Relaxed structures from a DFT study of these cases:
- a 2-atom Rh cluster on α-cristobalite SiO2(101) with 2.4 OSiMe3 and 2.4 OH per nm²
- a single Rh adatom on α-cristobalite SiO2(101) with 2.4 OSiMe3 and 2.4 OH per nm²
- a 3-atom Rh cluster on α-cristobalite SiO2(101) with 2.4 OSiMe3 and 2.4 OH per nm²
- a 4-atom Rh cluster on α-cristobalite SiO2(101) with 2.4 OSiMe3 and 2.4 OH per nm²
- a 5-atom Rh cluster on α-cristobalite SiO2(101) with 2.4 OSiMe3 and 2.4 OH per nm²
- a 6-atom Rh cluster on α-cristobalite SiO2(101) with 2.4 OSiMe3 and 2.4 OH per nm²

They can include metastable forms and reference structures, such as a clean host or a free molecule. Learned potentials proposed many of the starting structures, and made any amorphous part.

A slab (C12H48O64Rh5Si36, net moment 1 μB), relaxed in r2SCAN+rVV10 with the first 40 atoms held:
165
Lattice="12.8567 0 0 -2.0524 12.6918 0 0 0 30.6" pbc="T T F"
H 7.08 2.814 2
H 3.353 5.987 2
H -0.375 9.16 2
H 8.755 12.333 2
H 1.73 0.184 2.474
H 10.859 3.357 2.474
H 7.132 6.53 2.474
H 3.405 9.703 2.474
O 5.86 1.102 3.332
O 2.133 4.275 3.332
O 11.262 7.448 3.332
O 7.535 10.621 3.332
Si 6.589 2.542 3.355
Si 2.862 5.715 3.355
Si -0.866 8.888 3.355
Si 8.264 12.061 3.355
Si 2.254 0.294 3.843
O 9.266 0.518 3.774
Si 11.383 3.467 3.843
O 5.539 3.691 3.774
Si 7.656 6.64 3.843
O 1.812 6.864 3.774
Si 3.929 9.813 3.843
O 10.942 10.037 3.774
O 0 2.816 3.898
O 9.129 5.989 3.898
O 5.402 9.162 3.898
O 1.675 12.335 3.898
Si 5.232 0.017 4.345
O 2.383 1.84 4.29
Si 1.505 3.19 4.345
O 11.512 5.013 4.29
Si 10.634 6.363 4.345
O 7.785 8.186 4.29
Si 6.907 9.536 4.345
O 4.058 11.358 4.29
O 7.806 2.577 4.414
O 4.078 5.75 4.414
O 0.351 8.923 4.414
O 9.48 12.096 4.414
Si 9.104 1.721 4.837
Si 5.377 4.892 4.848
Si 1.648 8.068 4.843
O 10.409 2.672 4.869
O 6.681 5.846 4.867
O 2.958 9.015 4.868
Si 10.777 11.228 4.862
O -0.775 12.188 4.869
O 5.257 0.66 5.827
O 1.568 3.845 5.824
O 10.665 6.989 5.837
O 6.936 10.164 5.839
O 8.879 1.112 6.31
O 5.183 4.296 6.335
O 1.408 7.511 6.337
O 10.597 10.606 6.351
O 0.338 1.99 7.141
O 2.03 11.457 7.197
Si 4.766 0.235 7.301
Si 1.052 3.435 7.297
O 9.462 5.183 7.287
Si 10.192 6.628 7.339
O 5.799 8.288 7.257
Si 6.449 9.768 7.327
O 3.575 6.955 7.716
O 11.033 0.579 7.761
Si 9.546 1.203 7.773
Si 5.802 4.356 7.827
O -0.032 4.501 7.829
Si 2.085 7.564 7.8
Si -1.639 10.742 7.847
O 3.66 1.268 7.864
O 7.306 3.77 7.856
O 9.151 7.745 7.863
O -0.154 10.106 7.914
O 5.345 10.82 7.864
Si 12.538 0.955 8.195
O -1.493 12.305 8.216
O 6.013 0.279 8.32
O 9.683 2.736 8.272
O 2.275 3.425 8.349
Si 8.822 4.106 8.314
O 11.453 6.639 8.343
Si 5.055 7.274 8.279
Si 1.371 10.47 8.304
O 5.871 5.883 8.375
O 2.191 9.081 8.379
O 7.675 9.837 8.37
O 8.62 0.348 8.769
O 4.873 3.457 8.788
Si -0.141 5.759 8.841
O 1.196 6.673 8.797
Si 5.239 12.119 8.826
Si 3.535 2.547 8.855
Si 8.923 8.965 8.903
O 10.242 9.943 8.885
O -0.23 1.647 9.679
O 8.94 4.625 9.842
O 5.027 7.888 9.78
O 1.55 11.222 9.755
H 1.289 12.164 9.795
H 11.98 2.32 9.922
H 4.673 8.773 9.915
H 8.347 5.314 10.158
O -0.323 5.24 10.35
O 3.312 2.008 10.352
O 8.655 8.405 10.378
O 5.041 11.674 10.356
H -0.364 8.273 10.578
H 7.473 2.049 10.656
H 5.737 1.758 10.816
H 10.815 7.776 10.836
H 6.667 6.087 10.885
H 3.518 5.003 11.09
Rh 10.605 10.698 11.159
C 6.698 1.653 11.319
C -1.054 7.811 11.293
H 0.66 3.27 11.416
H 6.424 10.016 11.378
Rh 0.402 0.397 11.493
Rh 0.13 11.244 11.544
H 9.506 0.138 11.575
H 4.993 4.168 11.576
C 3.941 4.32 11.831
Si -0.436 6.13 11.768
C 7.226 6.321 11.796
H 1.924 6.84 11.816
Si 7.892 8.067 11.829
Si 5.05 12.581 11.757
Si 3.064 2.672 11.87
H 7.982 5.557 11.991
H 5.518 8.673 12.09
C 6.462 9.219 12.119
H 6.688 2.286 12.21
C 1.246 2.839 12.226
H -1.093 8.488 12.154
H 10.293 5.065 12.389
C 1.232 6.408 12.544
H 2.862 11.686 12.461
Rh 9.058 12.201 12.453
C 6.783 12.648 12.47
H 0.786 1.887 12.624
H 6.501 6.24 12.611
H 3.903 4.822 12.8
C 11.275 5.154 12.859
C 3.87 11.707 12.89
H 11.656 4.141 13.008
H 1.696 5.519 12.964
H 4.2 10.673 13.012
H 7.016 11.713 13.006
H 3.291 0.596 13.149
H 1.123 3.491 13.098
H 6.559 9.675 13.105
H 8.9 0.809 13.155
H 4.822 1.508 13.224
C 3.739 1.594 13.215
H 9.869 7.447 13.21
C 9.084 8.2 13.241
H 1.112 7.139 13.349
H 9.549 9.194 13.276
Rh -1.538 11.493 13.323
H 11.148 5.611 13.843
H 3.8 12.161 13.879
H 3.427 2.023 14.173
H 8.518 8.057 14.167

A slab (C12H48O64Rh5Si36, net moment 1 μB), relaxed in r2SCAN+rVV10 with the first 40 atoms held:
165
Lattice="12.8567 0 0 -2.0524 12.6918 0 0 0 30.6" pbc="T T F"
H 7.08 2.814 2
H 3.353 5.987 2
H -0.375 9.16 2
H 8.755 12.333 2
H 1.73 0.184 2.474
H 10.859 3.357 2.474
H 7.132 6.53 2.474
H 3.405 9.703 2.474
O 5.86 1.102 3.332
O 2.133 4.275 3.332
O 11.262 7.448 3.332
O 7.535 10.621 3.332
Si 6.589 2.542 3.355
Si 2.862 5.715 3.355
Si -0.866 8.888 3.355
Si 8.264 12.061 3.355
Si 2.254 0.294 3.843
O 9.266 0.518 3.774
Si 11.383 3.467 3.843
O 5.539 3.691 3.774
Si 7.656 6.64 3.843
O 1.812 6.864 3.774
Si 3.929 9.813 3.843
O 10.942 10.037 3.774
O 0 2.816 3.898
O 9.129 5.989 3.898
O 5.402 9.162 3.898
O 1.675 12.335 3.898
Si 5.232 0.017 4.345
O 2.383 1.84 4.29
Si 1.505 3.19 4.345
O 11.512 5.013 4.29
Si 10.634 6.363 4.345
O 7.785 8.186 4.29
Si 6.907 9.536 4.345
O 4.058 11.358 4.29
O 7.806 2.577 4.414
O 4.078 5.75 4.414
O 0.351 8.923 4.414
O 9.48 12.096 4.414
Si 9.103 1.722 4.838
Si 1.647 8.069 4.835
O 10.41 2.67 4.866
Si 5.377 4.893 4.851
O 6.681 5.846 4.864
O 2.956 9.015 4.864
Si 10.777 11.23 4.857
O -0.778 12.191 4.866
O 5.25 0.635 5.837
O 1.514 3.852 5.821
O 10.706 6.989 5.825
O 6.957 10.161 5.843
O 8.878 1.134 6.319
O 5.193 4.318 6.349
O 1.411 7.479 6.312
O 10.594 10.616 6.347
O 0.351 2.018 7.245
Si 4.76 0.289 7.338
Si 1.035 3.483 7.314
O 9.46 5.205 7.275
Si 10.186 6.649 7.308
O 5.768 8.346 7.275
Si 6.464 9.803 7.339
O 2.015 11.523 7.317
O 3.576 6.944 7.715
O 9.132 7.79 7.732
O 11.029 0.607 7.753
Si 9.545 1.24 7.781
O 3.7 1.404 7.823
Si 5.809 4.413 7.842
Si 2.095 7.582 7.767
Si -1.631 10.726 7.836
O 7.305 3.808 7.879
O -0.06 4.531 7.875
O -0.149 10.1 7.9
O 5.386 10.89 7.854
Si 12.526 0.944 8.236
O 6.028 0.341 8.336
O 9.684 2.773 8.279
O 2.29 3.545 8.316
Si 8.825 4.143 8.32
O 11.418 6.686 8.347
Si 5.04 7.315 8.285
O 2.231 9.105 8.286
O -1.53 12.282 8.26
O 5.901 5.949 8.361
O 7.688 9.839 8.399
Si 1.361 10.476 8.371
O 8.624 0.405 8.799
Si 3.531 2.649 8.838
O 4.868 3.564 8.837
Si -0.16 5.828 8.842
O 1.177 6.732 8.777
Si 5.244 12.17 8.835
Si 8.95 8.938 8.856
O 10.29 9.883 8.877
O 12.546 1.572 9.758
O 8.948 4.685 9.842
O 4.979 7.932 9.788
H 12.128 2.43 9.903
H 4.524 8.773 9.905
O 1.457 11.087 9.855
H 8.421 5.447 10.099
O 3.212 2.137 10.318
O 8.73 8.202 10.263
O -0.338 5.39 10.38
O 5.051 11.69 10.358
H -0.323 8.425 10.471
H 0.658 11.136 10.458
H 7.125 2.119 10.727
H 6.529 6.149 10.758
H 10.865 7.897 10.801
H 5.469 1.542 10.896
H 6.545 9.963 11.032
C -0.999 8.018 11.231
Rh 10.961 10.489 11.233
H 9.535 0.262 11.372
C 6.44 1.577 11.386
H 0.798 3.619 11.517
H 2.049 7.007 11.524
Rh 12.668 0.213 11.553
H 3.73 4.92 11.589
Si -0.318 6.353 11.75
C 7.028 6.379 11.699
Si 7.943 8.01 11.72
Si 5.078 12.588 11.764
Si 3.027 2.58 11.9
H 5.13 3.911 11.91
Rh 8.687 11.412 11.925
H 7.673 5.544 11.986
C 6.814 9.457 11.96
H -1.027 8.713 12.1
H 3.872 0.295 12.213
C 4.092 4.083 12.192
C 8.889 0.231 12.286
H 6.35 2.157 12.307
C 1.26 3 12.287
C 1.42 6.645 12.342
Rh -0.055 11.951 12.342
H 0.669 2.078 12.428
H 6.237 6.428 12.454
H 5.883 9.169 12.454
H 10.53 5.2 12.607
H 3.189 11.235 12.617
H 9.005 1.226 12.723
H 7.292 10.168 12.681
H 1.887 5.757 12.765
C 3.514 1.08 12.909
C 11.529 5.413 12.994
C 4.13 11.609 13.03
H 9.799 7.138 13.143
H 1.408 7.421 13.114
H 7.248 12.22 13.056
H 1.216 3.542 13.236
H 4.068 4.399 13.239
H 12.01 4.453 13.192
C 9.092 7.961 13.172
H 9.639 8.907 13.269
H 4.715 10.751 13.361
H 2.651 0.712 13.53
Rh 10.678 11.418 13.477
H 4.331 1.224 13.619
H 11.432 5.941 13.944
H 3.9 12.207 13.913
H 8.472 7.834 14.067

A slab (C12H48O64Rh5Si36, net moment 1 μB), relaxed in r2SCAN+rVV10 with the first 40 atoms held:
165
Lattice="12.8567 0 0 -2.0524 12.6918 0 0 0 30.6" pbc="T T F"
H 7.08 2.814 2
H 3.353 5.987 2
H -0.375 9.16 2
H 8.755 12.333 2
H 1.73 0.184 2.474
H 10.859 3.357 2.474
H 7.132 6.53 2.474
H 3.405 9.703 2.474
O 5.86 1.102 3.332
O 2.133 4.275 3.332
O 11.262 7.448 3.332
O 7.535 10.621 3.332
Si 6.589 2.542 3.355
Si 2.862 5.715 3.355
Si -0.866 8.888 3.355
Si 8.264 12.061 3.355
Si 2.254 0.294 3.843
O 9.266 0.518 3.774
Si 11.383 3.467 3.843
O 5.539 3.691 3.774
Si 7.656 6.64 3.843
O 1.812 6.864 3.774
Si 3.929 9.813 3.843
O 10.942 10.037 3.774
O 0 2.816 3.898
O 9.129 5.989 3.898
O 5.402 9.162 3.898
O 1.675 12.335 3.898
Si 5.232 0.017 4.345
O 2.383 1.84 4.29
Si 1.505 3.19 4.345
O 11.512 5.013 4.29
Si 10.634 6.363 4.345
O 7.785 8.186 4.29
Si 6.907 9.536 4.345
O 4.058 11.358 4.29
O 7.806 2.577 4.414
O 4.078 5.75 4.414
O 0.351 8.923 4.414
O 9.48 12.096 4.414
Si 9.101 1.721 4.835
Si 1.648 8.069 4.833
O 10.409 2.671 4.869
Si 5.377 4.891 4.852
O 6.681 5.847 4.866
O 2.957 9.015 4.866
Si 10.778 11.23 4.858
O -0.777 12.191 4.866
O 5.274 0.628 5.84
O 1.535 3.868 5.822
O 10.671 7.003 5.824
O 6.953 10.159 5.842
O 8.862 1.119 6.309
O 5.201 4.299 6.345
O 1.409 7.466 6.304
O 10.61 10.613 6.351
O 0.378 1.986 7.132
Si 4.811 0.226 7.336
Si 1.073 3.439 7.308
O 9.509 5.193 7.301
Si 10.23 6.643 7.331
O 5.882 8.289 7.305
Si 6.511 9.778 7.347
O 2.104 11.443 7.278
O 3.641 6.935 7.601
O 11.052 0.574 7.666
Si 2.148 7.534 7.731
Si 9.567 1.203 7.753
O 3.715 1.291 7.846
O 7.342 3.777 7.843
Si 5.83 4.351 7.836
Si -1.591 10.74 7.83
O -0.02 4.451 7.945
O 9.199 7.761 7.861
O -0.109 10.111 7.88
O 5.407 10.824 7.89
Si 12.54 0.947 8.151
O -1.491 12.303 8.233
O 6.078 0.293 8.336
O 9.723 2.736 8.251
O 2.325 3.438 8.317
Si 8.857 4.105 8.308
O 11.527 6.675 8.286
Si 5.079 7.261 8.263
O 2.253 9.043 8.287
Si 1.416 10.434 8.347
O 5.903 5.876 8.388
O 7.765 9.872 8.363
O 1.288 6.631 8.746
O 8.678 0.353 8.783
Si 3.566 2.545 8.85
O 4.909 3.457 8.811
Si -0.093 5.799 8.844
Si 5.293 12.126 8.85
Si 8.996 8.98 8.906
O 10.342 9.921 8.902
O 12.513 1.69 9.622
H 11.948 2.469 9.704
O 8.973 4.604 9.843
O 4.934 7.859 9.765
O 1.539 11.047 9.828
H 4.531 8.729 9.858
H 8.414 5.328 10.142
O 3.275 2.023 10.34
H -0.277 8.535 10.325
O -0.317 5.479 10.405
O 8.706 8.371 10.358
H 0.733 11.19 10.41
O 5.12 11.665 10.378
H 7.423 2.012 10.819
H 10.932 8.062 10.797
H 5.696 1.651 10.913
H 6.732 6.065 10.964
C -0.9 8.174 11.15
Rh 11.064 10.725 11.166
H 0.771 3.6 11.33
H 3.738 4.881 11.314
C 6.644 1.563 11.445
H 2.134 7.141 11.404
H 6.483 10.027 11.369
Rh 12.731 0.484 11.457
Si -0.232 6.516 11.716
H 5.101 3.89 11.811
C 7.328 6.317 11.848
Si 7.963 8.074 11.82
Si 5.036 12.488 11.822
H 9.53 0.239 11.9
Si 2.986 2.582 11.876
H 5.572 8.637 11.944
C 4.055 4.114 12.027
H 8.101 5.562 12.012
H -0.863 8.914 11.98
Rh 8.847 11.572 12.013
C 6.501 9.194 12.073
Rh 0.092 12.332 12.094
C 1.221 3.091 12.183
C 1.528 6.792 12.245
H 2.815 11.55 12.337
H 6.585 2.16 12.358
H 0.588 2.238 12.493
H 10.581 5.549 12.707
H 2.003 5.902 12.654
H 6.64 6.237 12.696
C 6.709 12.581 12.658
C 3.792 11.549 12.835
H 4.111 10.509 12.926
H 1.208 3.788 13.027
H 4.003 4.556 13.026
C 11.611 5.694 13.038
H 1.552 7.572 13.012
H 10.057 7.716 13.134
H 6.513 9.595 13.089
H 4.603 1.187 13.158
C 3.535 1.386 13.203
C 9.146 8.303 13.228
H 7.027 11.662 13.182
H 12.022 4.706 13.254
H 9.438 9.36 13.318
H 8.761 0.681 13.411
Rh 10.937 11.701 13.374
H 3.031 0.392 13.486
H 3.666 11.951 13.842
H 11.597 6.264 13.968
H 3.344 1.935 14.135
H 8.645 8.003 14.154

A slab (C12H48O64Rh5Si36, net moment 3 μB), relaxed in r2SCAN+rVV10 with the first 40 atoms held:
165
Lattice="12.8567 0 0 -2.0524 12.6918 0 0 0 30.6" pbc="T T F"
H 7.08 2.814 2
H 3.353 5.987 2
H -0.375 9.16 2
H 8.755 12.333 2
H 1.73 0.184 2.474
H 10.859 3.357 2.474
H 7.132 6.53 2.474
H 3.405 9.703 2.474
O 5.86 1.102 3.332
O 2.133 4.275 3.332
O 11.262 7.448 3.332
O 7.535 10.621 3.332
Si 6.589 2.542 3.355
Si 2.862 5.715 3.355
Si -0.866 8.888 3.355
Si 8.264 12.061 3.355
Si 2.254 0.294 3.843
O 9.266 0.518 3.774
Si 11.383 3.467 3.843
O 5.539 3.691 3.774
Si 7.656 6.64 3.843
O 1.812 6.864 3.774
Si 3.929 9.813 3.843
O 10.942 10.037 3.774
O 0 2.816 3.898
O 9.129 5.989 3.898
O 5.402 9.162 3.898
O 1.675 12.335 3.898
Si 5.232 0.017 4.345
O 2.383 1.84 4.29
Si 1.505 3.19 4.345
O 11.512 5.013 4.29
Si 10.634 6.363 4.345
O 7.785 8.186 4.29
Si 6.907 9.536 4.345
O 4.058 11.358 4.29
O 7.806 2.577 4.414
O 4.078 5.75 4.414
O 0.351 8.923 4.414
O 9.48 12.096 4.414
Si 9.1 1.718 4.834
Si 1.645 8.071 4.83
O 10.409 2.667 4.868
Si 5.382 4.889 4.856
O 6.678 5.852 4.863
O 2.955 9.014 4.868
Si 10.776 11.235 4.854
O -0.774 12.188 4.866
O 5.289 0.627 5.839
O 10.679 7.01 5.827
O 6.936 10.174 5.842
O 1.552 3.782 5.853
O 8.847 1.1 6.3
O 5.258 4.275 6.347
O 1.365 7.484 6.299
O 10.556 10.652 6.342
O 9.411 5.158 7.133
O 5.644 8.405 7.213
Si 4.755 0.287 7.322
O 0.329 1.941 7.266
Si 1.027 3.399 7.332
Si 10.118 6.612 7.284
Si 6.425 9.818 7.337
O 1.97 11.536 7.278
O 10.995 0.54 7.727
O 3.498 6.927 7.704
Si 9.532 1.211 7.752
O 3.696 1.418 7.765
O -0.072 4.494 7.796
Si 2.027 7.575 7.759
O 9.047 7.688 7.803
O -0.192 10.102 7.827
Si -1.693 10.704 7.841
Si 5.795 4.441 7.869
O 5.388 10.931 7.897
O 7.295 3.851 8.068
O 9.703 2.762 8.18
Si 4.968 7.347 8.231
Si 12.468 0.91 8.293
Si 8.863 4.137 8.26
O 5.855 6.006 8.262
O 2.17 9.097 8.292
Si 1.308 10.469 8.303
O 5.966 0.317 8.391
O 2.218 3.447 8.421
O 11.322 6.564 8.363
O 7.64 9.77 8.396
O -1.593 12.232 8.381
O 8.583 0.466 8.813
O 4.809 3.603 8.827
Si -0.202 5.76 8.791
O 1.079 6.734 8.751
O 10.236 9.826 8.822
Si 3.536 2.606 8.856
Si 8.912 8.89 8.889
Si 5.225 12.204 8.887
O 9.191 4.797 9.725
O 4.898 7.974 9.728
O 12.402 1.532 9.788
H 4.456 8.824 9.822
O 1.369 11.016 9.827
H 12.007 2.398 9.918
H 10.125 4.932 9.946
H 1.127 11.93 10.001
O 3.366 1.959 10.306
O -0.361 5.25 10.316
O 8.705 8.346 10.373
O 5.04 11.785 10.431
H 6.286 5.893 10.527
H 6.44 4.16 10.894
H 2.592 5.142 11.006
H 2.481 6.897 10.971
H 7.827 10.774 11.1
H 8.098 12.52 11.08
C 6.583 5.174 11.287
H 0.029 8.34 11.278
C 2.177 6.01 11.526
C 7.642 11.702 11.645
Si 0.326 5.899 11.703
H 11.37 7.599 11.745
H 6.028 8.271 11.659
H 8.114 1.822 11.813
Rh 8.572 5.249 11.837
Si 8.359 7.487 11.773
H 2.831 12.568 11.766
H 0.943 0.753 11.915
Si 3.212 1.716 11.939
H 0.87 2.501 11.907
Si 5.826 12.011 11.88
C -0.394 7.598 11.966
H 5.952 5.309 12.167
H 1.26 11.924 12.23
C 1.401 1.651 12.335
C 3.991 0.078 12.362
C 6.81 8.284 12.419
C 7.686 1.086 12.522
H 2.644 6.063 12.513
H 5.16 3.086 12.643
H 8.161 11.631 12.604
H 6.641 1.318 12.744
H 12.019 3.947 12.678
H 3.699 4.051 12.66
H 7.02 9.312 12.706
H 4.72 9.955 12.735
C 4.092 3.058 12.874
H -0.217 7.966 12.98
H 10.162 9.743 12.966
C -0.115 4.721 13.088
C 4.976 10.935 13.136
Rh 10.033 7.045 13.214
H 6.452 7.749 13.302
H 4.282 0.09 13.416
H 1.23 1.645 13.414
H 8.271 1.066 13.466
Rh 8.315 3.267 13.489
H 0.725 4.142 13.476
H 4.056 11.411 13.475
Rh 10.452 4.564 13.586
C 9.844 9.046 13.751
H 3.991 2.882 13.949
H -0.516 5.289 13.96
H 5.614 10.778 14.009
H 8.886 9.377 14.154
Rh 8.323 5.605 14.286
H 10.587 9.079 14.563

A slab (C12H48O64Rh5Si36, net moment 1 μB), relaxed in PBEsol with the first 40 atoms held:
165
Lattice="12.8567 0 0 -2.0524 12.6918 0 0 0 30.6" pbc="T T F"
H 7.08 2.814 2
H 3.353 5.987 2
H -0.375 9.16 2
H 8.755 12.333 2
H 1.73 0.184 2.474
H 10.859 3.357 2.474
H 7.132 6.53 2.474
H 3.405 9.703 2.474
O 5.86 1.102 3.332
O 2.133 4.275 3.332
O 11.262 7.448 3.332
O 7.535 10.621 3.332
Si 6.589 2.542 3.355
Si 2.862 5.715 3.355
Si -0.866 8.888 3.355
Si 8.264 12.061 3.355
Si 2.254 0.294 3.843
O 9.266 0.518 3.774
Si 11.383 3.467 3.843
O 5.539 3.691 3.774
Si 7.656 6.64 3.843
O 1.812 6.864 3.774
Si 3.929 9.813 3.843
O 10.942 10.037 3.774
O 0 2.816 3.898
O 9.129 5.989 3.898
O 5.402 9.162 3.898
O 1.675 12.335 3.898
Si 5.232 0.017 4.345
O 2.383 1.84 4.29
Si 1.505 3.19 4.345
O 11.512 5.013 4.29
Si 10.634 6.363 4.345
O 7.785 8.186 4.29
Si 6.907 9.536 4.345
O 4.058 11.358 4.29
O 7.806 2.577 4.414
O 4.078 5.75 4.414
O 0.351 8.923 4.414
O 9.48 12.096 4.414
Si 9.106 1.721 4.849
Si 1.65 8.068 4.847
O 10.417 2.672 4.885
Si 5.379 4.892 4.862
O 6.688 5.847 4.881
O 2.962 9.018 4.882
Si 10.778 11.228 4.871
O -0.773 12.192 4.884
O 1.514 3.837 5.84
O 10.717 6.985 5.836
O 5.247 0.629 5.851
O 6.965 10.166 5.851
O 8.876 1.135 6.341
O 1.413 7.475 6.331
O 5.188 4.326 6.371
O 10.588 10.611 6.369
O 0.371 2.022 7.329
O 9.491 5.204 7.325
Si 10.216 6.653 7.335
O 5.799 8.341 7.29
Si 4.777 0.297 7.372
Si 1.061 3.49 7.356
Si 6.489 9.806 7.361
O 2.02 11.532 7.375
O 3.602 6.932 7.716
O 11.044 0.593 7.759
Si 9.56 1.241 7.804
Si 2.122 7.586 7.782
O 9.156 7.801 7.753
O 3.724 1.418 7.876
O 7.325 3.801 7.868
Si 5.829 4.423 7.862
O -0.035 4.543 7.927
O -0.132 10.069 7.892
Si -1.613 10.714 7.858
O 5.402 10.885 7.893
Si 12.533 0.925 8.291
O 9.71 2.773 8.322
Si 5.059 7.319 8.313
O 2.277 9.112 8.304
O -1.498 12.271 8.294
O 6.057 0.355 8.365
O 2.326 3.573 8.354
Si 8.834 4.141 8.362
O 5.938 5.957 8.404
O 11.453 6.712 8.377
O 7.718 9.854 8.426
Si 1.366 10.465 8.414
O 8.655 0.402 8.844
O 1.217 6.749 8.827
Si 3.563 2.67 8.896
O 4.909 3.581 8.89
Si -0.129 5.848 8.895
Si 8.971 8.935 8.898
O 10.324 9.882 8.939
Si 5.265 12.169 8.88
O 12.51 1.497 9.844
O 4.98 7.941 9.82
O 8.912 4.655 9.902
H 4.512 8.789 9.914
O 1.417 11.024 9.925
H 12.126 2.378 10.001
H 8.358 5.414 10.161
O 8.744 8.179 10.301
O 3.255 2.179 10.392
O -0.314 5.425 10.447
O 5.061 11.691 10.413
H -0.341 8.451 10.458
H 0.574 11.056 10.506
H 7.166 2.162 10.85
H 6.47 6.223 10.842
H 10.847 7.867 10.806
H 5.503 1.565 11.06
H 6.725 10.071 11.131
C -1.018 8.061 11.239
H 9.612 0.149 11.296
Rh 10.956 10.43 11.271
C 6.502 1.588 11.517
H 2.089 7.096 11.538
Rh 12.617 0.135 11.592
H 0.825 3.618 11.628
Si -0.284 6.428 11.804
C 7.033 6.406 11.77
Si 7.992 8.013 11.793
Si 5.159 12.592 11.829
Si 3.027 2.498 12.007
H 3.771 4.858 11.975
H 7.678 5.54 11.998
H 3.836 0.156 12.136
H -1.073 8.794 12.107
C 6.932 9.509 12.059
Rh 8.647 11.331 12.063
H 5.159 3.788 12.244
C 9.003 0.21 12.25
Rh -0.074 11.927 12.338
H 0.652 1.984 12.405
C 1.254 2.926 12.369
C 1.465 6.724 12.365
H 6.442 2.136 12.471
C 4.101 3.945 12.496
H 5.952 9.275 12.51
H 9.18 1.238 12.603
H 6.284 6.444 12.58
H 10.62 5.201 12.743
H 1.928 5.81 12.768
H 3.28 11.277 12.8
C 3.478 0.905 12.896
H 7.423 10.154 12.879
C 11.626 5.478 13.095
C 4.266 11.625 13.146
H 7.364 12.237 13.098
H 9.889 7.101 13.164
H 1.469 7.487 13.161
C 9.165 7.921 13.226
H -0.688 4.542 13.305
H 9.702 8.887 13.339
H 1.182 3.389 13.368
H 4.853 10.745 13.449
Rh 10.715 11.355 13.488
H 2.61 0.509 13.552
H 4.314 0.985 13.612
H 4.025 4.134 13.58
H 11.533 6.034 14.041
H 4.115 12.244 14.045
H 8.549 7.759 14.13
